Relaxed structures: P-3m1 SnSe2(0001) on P3221 SiO2(10-11)

8 cells of SnSe2(0001) on 3 of SiO2(10-11), with [5-1-40] along [1-10-1]; the film is strained by +3.0% and −4.7% in the plane and +1.4% along its normal. The learned potential PET-MAD placed the film on the substrate, for up to three pairs of terminations. DFT then relaxed up to 6 Å on each side of the interface, with the rest of the substrate held and the rest of the film rigid, and the same atoms of each slab alone.

The interface (108 O, 64 Se, 54 Si and 32 Sn atoms), relaxed in r2SCAN+rVV10:
258
Lattice="-7.311 -6.8404 0 7.311 -6.8404 0 0 0 56" pbc="T T F"
O -4.094 -6.699 6.801
O 0.78 -6.699 6.801
O 5.654 -6.699 6.801
O -1.694 -8.196 6.947
O 3.18 -8.196 6.947
O 0.743 -1.355 6.947
Si -2.732 -6.988 7.411
Si 2.142 -6.988 7.411
Si 7.016 -6.988 7.411
O -3.172 -10.364 7.533
O 1.702 -10.364 7.533
O -0.735 -3.524 7.533
Si -1.994 -9.377 7.99
Si 2.88 -9.377 7.99
Si 0.443 -2.537 7.99
O 0.51 -12.634 8.145
O -1.927 -5.794 8.145
O 2.947 -5.794 8.145
Si 0.67 -11.102 8.538
Si -1.767 -4.262 8.538
Si 3.107 -4.262 8.538
O -0.741 -10.239 8.555
O -3.178 -3.399 8.555
O 1.696 -3.399 8.555
O -2.891 -8.199 8.989
O 1.983 -8.199 8.989
O -0.454 -1.358 8.989
O 1.455 -11.072 9.987
O -0.982 -4.232 9.987
O 3.892 -4.232 9.987
Si -3.702 -7.757 10.379
Si 1.172 -7.757 10.379
Si 6.046 -7.757 10.379
O -3.898 -6.143 10.358
O 0.976 -6.143 10.358
O 5.85 -6.143 10.358
O -5.158 -8.42 10.581
O -0.284 -8.42 10.581
O 4.59 -8.42 10.581
Si -4.792 -4.936 10.997
Si 0.082 -4.936 10.997
Si 4.956 -4.936 10.997
O -1.33 -10.636 11.576
O -2.744 -8.309 11.555
O 2.13 -8.309 11.555
O -3.767 -3.795 11.576
O 1.107 -3.795 11.576
O -0.307 -1.468 11.555
Si -1.305 -9.024 11.703
Si 3.569 -9.024 11.703
Si 1.132 -2.183 11.703
O -5.636 -5.576 12.213
O -0.762 -5.576 12.213
O 4.112 -5.576 12.213
O -0.762 -8.64 13.171
O 4.112 -8.64 13.171
O 1.675 -1.8 13.171
Si 1.132 -12.033 13.681
Si -1.305 -5.192 13.681
Si 3.569 -5.192 13.681
O 1.107 -10.421 13.808
O -1.33 -3.581 13.808
O 3.544 -3.581 13.808
O -0.345 -12.648 13.876
O -2.782 -5.807 13.876
O 2.092 -5.807 13.876
Si -4.701 -9.226 14.353
Si 0.173 -9.226 14.353
Si -2.264 -2.385 14.353
O -5.219 -5.804 14.83
O -0.345 -5.804 14.83
O 4.529 -5.804 14.83
O -3.767 -8.031 14.898
O 1.107 -8.031 14.898
O 5.981 -8.031 14.898
Si -3.742 -6.419 15.025
Si 1.132 -6.419 15.025
Si 6.006 -6.419 15.025
O -0.762 -9.812 15.535
O 4.112 -9.812 15.535
O 1.675 -2.971 15.535
O -0.762 -12.876 16.493
O -3.199 -6.035 16.493
O 1.675 -6.035 16.493
Si -1.305 -9.428 17.003
Si 3.569 -9.428 17.003
Si 1.132 -2.588 17.003
O -6.204 -7.816 17.13
O -1.33 -7.816 17.13
O 3.544 -7.816 17.13
O -2.782 -10.043 17.198
O 2.092 -10.043 17.198
O -0.345 -3.202 17.198
Si 0.173 -13.462 17.674
Si -2.264 -6.621 17.674
Si 2.61 -6.621 17.674
O 1.107 -12.267 18.219
O -0.345 -10.04 18.151
O -1.33 -5.426 18.219
O 3.544 -5.426 18.219
O -2.782 -3.2 18.151
O 2.092 -3.2 18.151
Si 1.132 -10.655 18.346
Si -1.305 -3.814 18.346
Si 3.569 -3.814 18.346
O -3.199 -7.207 18.856
O 1.675 -7.207 18.856
O 6.549 -7.207 18.856
O -3.199 -10.271 19.814
O 1.675 -10.271 19.814
O -0.762 -3.431 19.814
Si -3.708 -6.81 20.339
Si 1.15 -6.805 20.332
Si 6.031 -6.804 20.328
O -1.27 -12.029 20.425
O -3.709 -5.193 20.434
O -0.332 -7.394 20.523
O 4.542 -7.38 20.525
O 1.091 -5.197 20.494
O -5.197 -7.355 20.621
Si -2.191 -10.813 20.945
Si 2.651 -10.843 20.96
Si 0.177 -3.978 21.022
O -1.242 -9.634 21.483
O 3.594 -9.646 21.475
O -2.749 -7.443 21.47
O 2.12 -7.42 21.468
O 1.161 -2.79 21.47
O -0.34 -0.589 21.487
Si -1.259 -8.029 21.685
Si 3.595 -8.041 21.655
Si 1.141 -1.196 21.718
O 1.72 -11.386 22.168
O 4.19 -4.484 22.154
O -0.681 -4.431 22.338
O 4.147 -7.729 23.128
O -0.754 -7.665 23.156
O -5.756 -7.794 23.254
Si 1.611 -10.86 23.695
O 1.179 -9.327 23.735
Si 4.024 -4.087 23.7
O -3.802 -9.426 23.911
Si -0.805 -4.075 23.921
O -1.285 -2.547 24.079
O 3.007 -5.186 24.255
O -1.869 -11.118 24.45
Si 0.181 -8.193 24.386
Si -4.651 -8.134 24.387
Si 5.073 -8.111 24.379
O -3.649 -6.857 24.41
O -4.232 -4.193 24.365
O 0.629 -11.872 24.479
O 6.093 -6.879 24.634
O 1.156 -6.924 24.736
O -1.841 -5.061 24.67
O 0.623 -4.297 24.681
Si -0.84 -12.213 25
Si -3.373 -5.4 24.999
Si 1.671 -5.476 25.076
O -0.582 -8.697 25.661
O 4.079 -8.316 25.663
O -5.215 -8.248 25.887
Se 0.904 -2.206 27.137
Se 5.01 -8.987 27.173
Se 2.759 -5.456 27.195
Se -4.21 -5.399 27.185
Se -0.766 -12.137 27.268
Se 1.207 -8.97 27.293
Se -2.604 -8.943 27.289
Se -0.706 -5.605 27.455
Sn -0.724 -9.925 28.917
Sn 4.809 -6.758 28.909
Sn -6.22 -6.741 28.923
Sn -2.543 -6.736 28.899
Sn 2.883 -3.122 28.88
Sn 2.93 -9.962 28.982
Sn 1.088 -6.701 28.963
Sn -0.684 -3.308 29.269
Se -2.582 -11.236 30.329
Se 1.066 -11.198 30.424
Se -4.347 -7.818 30.538
Se -2.674 -4.396 30.542
Se -0.733 -7.831 30.583
Se 2.956 -7.747 30.559
Se 1.237 -4.404 30.598
Se -0.731 -0.86 30.63
Se -0.757 -12.323 33.622
Se -2.584 -8.902 33.622
Se 1.071 -8.902 33.622
Se 4.727 -8.902 33.622
Se -4.412 -5.482 33.622
Se -0.757 -5.482 33.622
Se 2.899 -5.482 33.622
Se 1.071 -2.062 33.622
Sn -0.757 -10.031 35.213
Sn 2.899 -10.031 35.213
Sn -6.24 -6.611 35.213
Sn -2.584 -6.611 35.213
Sn 1.071 -6.611 35.213
Sn 4.727 -6.611 35.213
Sn -0.757 -3.191 35.213
Sn 2.899 -3.191 35.213
Se -2.583 -11.161 36.803
Se 1.072 -11.161 36.803
Se -4.411 -7.741 36.803
Se -0.755 -7.741 36.803
Se 2.9 -7.741 36.803
Se -2.583 -4.321 36.803
Se 1.072 -4.321 36.803
Se -0.755 -0.9 36.803
Se -0.757 -12.323 39.929
Se -2.584 -8.902 39.929
Se 1.071 -8.902 39.929
Se 4.727 -8.902 39.929
Se -4.412 -5.482 39.929
Se -0.757 -5.482 39.929
Se 2.899 -5.482 39.929
Se 1.071 -2.062 39.929
Sn -0.757 -10.031 41.52
Sn 2.899 -10.031 41.52
Sn -6.24 -6.611 41.52
Sn -2.584 -6.611 41.52
Sn 1.071 -6.611 41.52
Sn 4.727 -6.611 41.52
Sn -0.757 -3.191 41.52
Sn 2.899 -3.191 41.52
Se -2.583 -11.161 43.11
Se 1.072 -11.161 43.11
Se -4.411 -7.741 43.11
Se -0.755 -7.741 43.11
Se 2.9 -7.741 43.11
Se -2.583 -4.321 43.11
Se 1.072 -4.321 43.11
Se -0.755 -0.9 43.11
Se -0.739 -12.334 46.154
Se -2.567 -8.914 46.154
Se 1.088 -8.914 46.154
Se 4.744 -8.914 46.154
Se -4.395 -5.494 46.154
Se -0.739 -5.494 46.154
Se 2.916 -5.494 46.154
Se 1.088 -2.074 46.154
Sn -0.74 -10.046 47.738
Sn 2.916 -10.046 47.738
Sn -6.223 -6.626 47.738
Sn -2.568 -6.626 47.738
Sn 1.088 -6.626 47.738
Sn 4.743 -6.626 47.738
Sn -0.74 -3.206 47.738
Sn 2.916 -3.206 47.738
Se -2.566 -11.181 49.318
Se 1.089 -11.181 49.318
Se -4.394 -7.761 49.318
Se -0.739 -7.761 49.318
Se 2.917 -7.761 49.318
Se -2.567 -4.341 49.318
Se 1.089 -4.341 49.318
Se -0.739 -0.92 49.318

The strained slab of P-3m1 SnSe2(0001) alone (64 Se and 32 Sn atoms), relaxed in r2SCAN+rVV10:
96
Lattice="-7.311 -6.8404 0 7.311 -6.8404 0 0 0 35.84" pbc="T T F"
Se -0.746 -12.354 6.969
Se -2.572 -8.934 6.97
Se 1.082 -8.935 6.968
Se 4.737 -8.935 6.971
Se -4.402 -5.513 6.968
Se -0.744 -5.513 6.969
Se 2.911 -5.513 6.969
Se 1.084 -2.093 6.969
Sn -0.746 -10.071 8.55
Sn -6.229 -6.651 8.55
Sn 1.082 -6.651 8.549
Sn -2.573 -6.65 8.549
Sn 2.909 -10.072 8.55
Sn 4.736 -6.652 8.55
Sn -0.746 -3.232 8.55
Sn 2.91 -3.23 8.55
Se -2.577 -11.207 10.136
Se 1.077 -11.206 10.136
Se -4.404 -7.784 10.136
Se -0.749 -7.785 10.136
Se 2.905 -7.787 10.136
Se -2.576 -4.366 10.136
Se 1.08 -4.365 10.137
Se -0.749 -0.945 10.136
Se -0.758 -12.373 13.176
Se -2.586 -8.952 13.176
Se 1.07 -8.952 13.176
Se 4.725 -8.952 13.176
Se -4.414 -5.532 13.176
Se -0.758 -5.532 13.176
Se 2.897 -5.532 13.176
Se 1.07 -2.112 13.176
Sn -0.758 -10.081 14.767
Sn 2.898 -10.081 14.767
Sn -6.241 -6.661 14.767
Sn -2.586 -6.661 14.767
Sn 1.07 -6.661 14.767
Sn 4.725 -6.661 14.767
Sn -0.758 -3.24 14.767
Sn 2.898 -3.24 14.767
Se -2.585 -11.211 16.357
Se 1.071 -11.211 16.357
Se -4.412 -7.791 16.357
Se -0.757 -7.791 16.357
Se 2.899 -7.791 16.357
Se -2.585 -4.37 16.357
Se 1.071 -4.37 16.357
Se -0.757 -0.95 16.357
Se -0.758 -12.373 19.483
Se -2.586 -8.952 19.483
Se 1.07 -8.952 19.483
Se 4.725 -8.952 19.483
Se -4.414 -5.532 19.483
Se -0.758 -5.532 19.483
Se 2.897 -5.532 19.483
Se 1.07 -2.112 19.483
Sn -0.758 -10.081 21.074
Sn 2.898 -10.081 21.074
Sn -6.241 -6.661 21.074
Sn -2.586 -6.661 21.074
Sn 1.07 -6.661 21.074
Sn 4.725 -6.661 21.074
Sn -0.758 -3.24 21.074
Sn 2.898 -3.24 21.074
Se -2.585 -11.211 22.664
Se 1.071 -11.211 22.664
Se -4.412 -7.791 22.664
Se -0.757 -7.791 22.664
Se 2.899 -7.791 22.664
Se -2.585 -4.37 22.664
Se 1.071 -4.37 22.664
Se -0.757 -0.95 22.664
Se -0.741 -12.384 25.708
Se -2.568 -8.964 25.708
Se 1.087 -8.964 25.708
Se 4.743 -8.964 25.708
Se -4.396 -5.544 25.708
Se -0.741 -5.544 25.708
Se 2.915 -5.544 25.708
Se 1.087 -2.123 25.708
Sn -0.741 -10.096 27.293
Sn 2.914 -10.096 27.293
Sn -6.224 -6.676 27.293
Sn -2.569 -6.676 27.293
Sn 1.087 -6.676 27.293
Sn 4.742 -6.676 27.293
Sn -0.741 -3.256 27.293
Sn 2.914 -3.256 27.293
Se -2.568 -11.231 28.872
Se 1.088 -11.231 28.872
Se -4.396 -7.811 28.872
Se -0.74 -7.811 28.872
Se 2.915 -7.811 28.872
Se -2.568 -4.391 28.872
Se 1.088 -4.391 28.872
Se -0.74 -0.97 28.872

The interface (108 O, 64 Se, 54 Si and 32 Sn atoms), relaxed in r2SCAN+rVV10:
258
Lattice="-7.311 -6.8404 0 7.311 -6.8404 0 0 0 57.6" pbc="T T F"
O -0.618 -11.086 6.645
O -3.055 -4.245 6.645
O 1.819 -4.245 6.645
Si -1.241 -10.576 7.938
Si -3.678 -3.736 7.938
Si 1.196 -3.736 7.938
O -1.223 -8.845 8.137
O 3.651 -8.845 8.137
O 1.214 -2.004 8.137
O -2.802 -10.886 8.325
O 2.072 -10.886 8.325
O -0.365 -4.046 8.325
Si -1.845 -7.809 9.1
Si 3.029 -7.809 9.1
Si 0.592 -0.969 9.1
O -6.16 -6.359 9.196
O -1.286 -6.359 9.196
O 3.588 -6.359 9.196
O -0.416 -11.012 9.333
O -2.853 -4.172 9.333
O 2.021 -4.172 9.333
Si 1.095 -11.535 9.387
Si -1.342 -4.695 9.387
Si 3.532 -4.695 9.387
O -3.141 -8.167 9.942
O 1.733 -8.167 9.942
O -0.704 -1.326 9.942
O 1.631 -11.27 10.894
O -0.806 -4.429 10.894
O 4.068 -4.429 10.894
Si -3.751 -7.775 11.416
Si 1.123 -7.775 11.416
Si 5.997 -7.775 11.416
O -5.261 -8.377 11.511
O -0.387 -8.377 11.511
O 4.487 -8.377 11.511
O -3.767 -6.181 11.519
O 1.107 -6.181 11.519
O 5.981 -6.181 11.519
Si -4.716 -4.979 12.045
Si 0.158 -4.979 12.045
Si 5.032 -4.979 12.045
O -2.799 -8.429 12.532
O 2.075 -8.429 12.532
O -0.362 -1.588 12.532
O -1.33 -10.636 12.591
O -3.767 -3.795 12.591
O 1.107 -3.795 12.591
Si -1.305 -9.024 12.717
Si 3.569 -9.024 12.717
Si 1.132 -2.183 12.717
O -5.636 -5.576 13.227
O -0.762 -5.576 13.227
O 4.112 -5.576 13.227
O -0.762 -8.64 14.186
O 4.112 -8.64 14.186
O 1.675 -1.8 14.186
Si 1.132 -12.033 14.696
Si -1.305 -5.192 14.696
Si 3.569 -5.192 14.696
O 1.107 -10.421 14.822
O -1.33 -3.581 14.822
O 3.544 -3.581 14.822
O -0.345 -12.648 14.891
O -2.782 -5.807 14.891
O 2.092 -5.807 14.891
Si -4.701 -9.226 15.367
Si 0.173 -9.226 15.367
Si -2.264 -2.385 15.367
O -5.219 -5.804 15.844
O -0.345 -5.804 15.844
O 4.529 -5.804 15.844
O -3.767 -8.031 15.912
O 1.107 -8.031 15.912
O 5.981 -8.031 15.912
Si -3.742 -6.419 16.039
Si 1.132 -6.419 16.039
Si 6.006 -6.419 16.039
O -0.762 -9.812 16.549
O 4.112 -9.812 16.549
O 1.675 -2.971 16.549
O -0.762 -12.876 17.507
O -3.199 -6.035 17.507
O 1.675 -6.035 17.507
Si -1.305 -9.428 18.017
Si 3.569 -9.428 18.017
Si 1.132 -2.588 18.017
O -6.204 -7.816 18.144
O -1.33 -7.816 18.144
O 3.544 -7.816 18.144
O -2.782 -10.043 18.212
O 2.092 -10.043 18.212
O -0.345 -3.202 18.212
Si 0.173 -13.462 18.689
Si -2.264 -6.621 18.689
Si 2.61 -6.621 18.689
O 1.107 -12.267 19.234
O -0.345 -10.04 19.165
O -1.33 -5.426 19.234
O 3.544 -5.426 19.234
O -2.782 -3.2 19.165
O 2.092 -3.2 19.165
Si 1.132 -10.655 19.36
Si -1.305 -3.814 19.36
Si 3.569 -3.814 19.36
O -3.199 -7.207 19.87
O 1.675 -7.207 19.87
O 6.549 -7.207 19.87
O -3.199 -10.271 20.829
O 1.675 -10.271 20.829
O -0.762 -3.431 20.829
Si -3.804 -6.752 21.287
Si 1.117 -6.761 21.319
Si 5.964 -6.741 21.297
O -5.333 -7.279 21.394
O 4.483 -7.312 21.404
O -3.686 -5.164 21.406
O 1.16 -5.151 21.417
O -1.269 -11.992 21.46
O -0.43 -7.256 21.478
Si -2.225 -10.792 22.014
Si 2.69 -10.791 21.975
Si 0.209 -3.985 21.997
O 3.658 -9.57 22.355
O -1.29 -9.54 22.378
O 2.089 -7.391 22.445
O 1.15 -2.723 22.375
Si 3.573 -7.987 22.581
O -2.941 -7.437 22.624
Si 1.153 -1.151 22.599
O -0.449 -0.556 22.637
Si -1.238 -7.974 22.684
O 1.85 -11.356 23.191
O -0.648 -4.505 23.238
O 4.203 -4.488 23.237
O -5.373 -7.602 23.936
O 4.383 -7.621 23.937
O -0.696 -7.568 24.091
Si -3.799 -7.678 24.329
Si 5.903 -7.729 24.414
Si 1.321 -10.751 24.632
O -3.323 -9.156 24.611
O 1.388 -9.134 24.556
O -0.763 -2.315 24.592
O -0.22 -11.218 24.674
Si -1.081 -3.934 24.722
Si 3.808 -3.94 24.742
O -2.645 -4.102 24.925
O 2.275 -4.265 25.044
O -3.358 -6.512 25.231
Si 0.413 -8.009 25.315
O 1.386 -6.691 25.36
O 6.354 -6.66 25.434
O 2.247 -11.415 25.742
O -0.154 -4.588 25.834
O 4.764 -4.612 25.813
Si -0.986 -11.9 25.953
Si 1.341 -5.212 26.005
Si -3.513 -5.024 26.028
Se -0.688 -8.567 27.055
O -0.281 -11.759 27.316
O 1.902 -5.121 27.515
O -3.01 -5.015 27.468
Se 2.988 -9.536 28.713
Se 0.924 -5.918 28.882
Sn 0.406 -10.704 29.05
Se -6.012 -6.574 29.018
Se 4.707 -6.093 29.084
Se -0.737 -2.766 29.108
Se -4.055 -9.572 29.376
Se -2.188 -6.446 29.503
Sn 2.817 -7.441 30.372
Sn 6.552 -7.293 30.645
Sn -2.726 -3.91 30.578
Sn 1.105 -3.777 30.757
Sn -4.399 -7.242 30.964
Sn -2.646 -10.934 31.117
Sn -1 -7.095 31.694
Se 0.988 -8.57 31.89
Se 4.579 -8.467 32.091
Se -0.609 -11.946 32.204
Se -4.436 -4.976 32.238
Se 2.706 -5.226 32.311
Se 0.98 -1.62 32.368
Se -0.787 -4.687 32.512
Se -2.764 -8.608 32.749
Se -0.879 -9.634 35.473
Se 2.777 -9.634 35.473
Se -6.362 -6.214 35.473
Se -2.706 -6.214 35.473
Se 0.949 -6.214 35.473
Se 4.605 -6.214 35.473
Se -0.879 -2.794 35.473
Se 2.777 -2.794 35.473
Sn -2.706 -10.763 37.064
Sn 0.949 -10.763 37.064
Sn -4.534 -7.343 37.064
Sn -0.879 -7.343 37.064
Sn 2.777 -7.343 37.064
Sn 6.432 -7.343 37.064
Sn -2.706 -3.923 37.064
Sn 0.949 -3.923 37.064
Se -0.877 -11.893 38.654
Se -2.705 -8.473 38.654
Se 0.95 -8.473 38.654
Se 4.606 -8.473 38.654
Se -4.533 -5.053 38.654
Se -0.877 -5.053 38.654
Se 2.778 -5.053 38.654
Se 0.95 -1.632 38.654
Se -0.879 -9.634 41.78
Se 2.777 -9.634 41.78
Se -6.362 -6.214 41.78
Se -2.706 -6.214 41.78
Se 0.949 -6.214 41.78
Se 4.605 -6.214 41.78
Se -0.879 -2.794 41.78
Se 2.777 -2.794 41.78
Sn -2.706 -10.763 43.371
Sn 0.949 -10.763 43.371
Sn -4.534 -7.343 43.371
Sn -0.879 -7.343 43.371
Sn 2.777 -7.343 43.371
Sn 6.432 -7.343 43.371
Sn -2.706 -3.923 43.371
Sn 0.949 -3.923 43.371
Se -0.877 -11.893 44.961
Se -2.705 -8.473 44.961
Se 0.95 -8.473 44.961
Se 4.606 -8.473 44.961
Se -4.533 -5.053 44.961
Se -0.877 -5.053 44.961
Se 2.778 -5.053 44.961
Se 0.95 -1.632 44.961
Se -0.861 -9.646 48.005
Se 2.794 -9.646 48.005
Se -6.345 -6.226 48.005
Se -2.689 -6.226 48.005
Se 0.966 -6.226 48.005
Se 4.622 -6.226 48.005
Se -0.861 -2.806 48.005
Se 2.794 -2.806 48.005
Sn -2.69 -10.778 49.589
Sn 0.966 -10.778 49.589
Sn -4.517 -7.358 49.589
Sn -0.862 -7.358 49.589
Sn 2.794 -7.358 49.589
Sn 6.449 -7.358 49.589
Sn -2.69 -3.938 49.589
Sn 0.966 -3.938 49.589
Se -0.861 -11.913 51.169
Se -2.689 -8.493 51.169
Se 0.967 -8.493 51.169
Se 4.623 -8.493 51.169
Se -4.516 -5.073 51.169
Se -0.861 -5.073 51.169
Se 2.795 -5.073 51.169
Se 0.967 -1.653 51.169
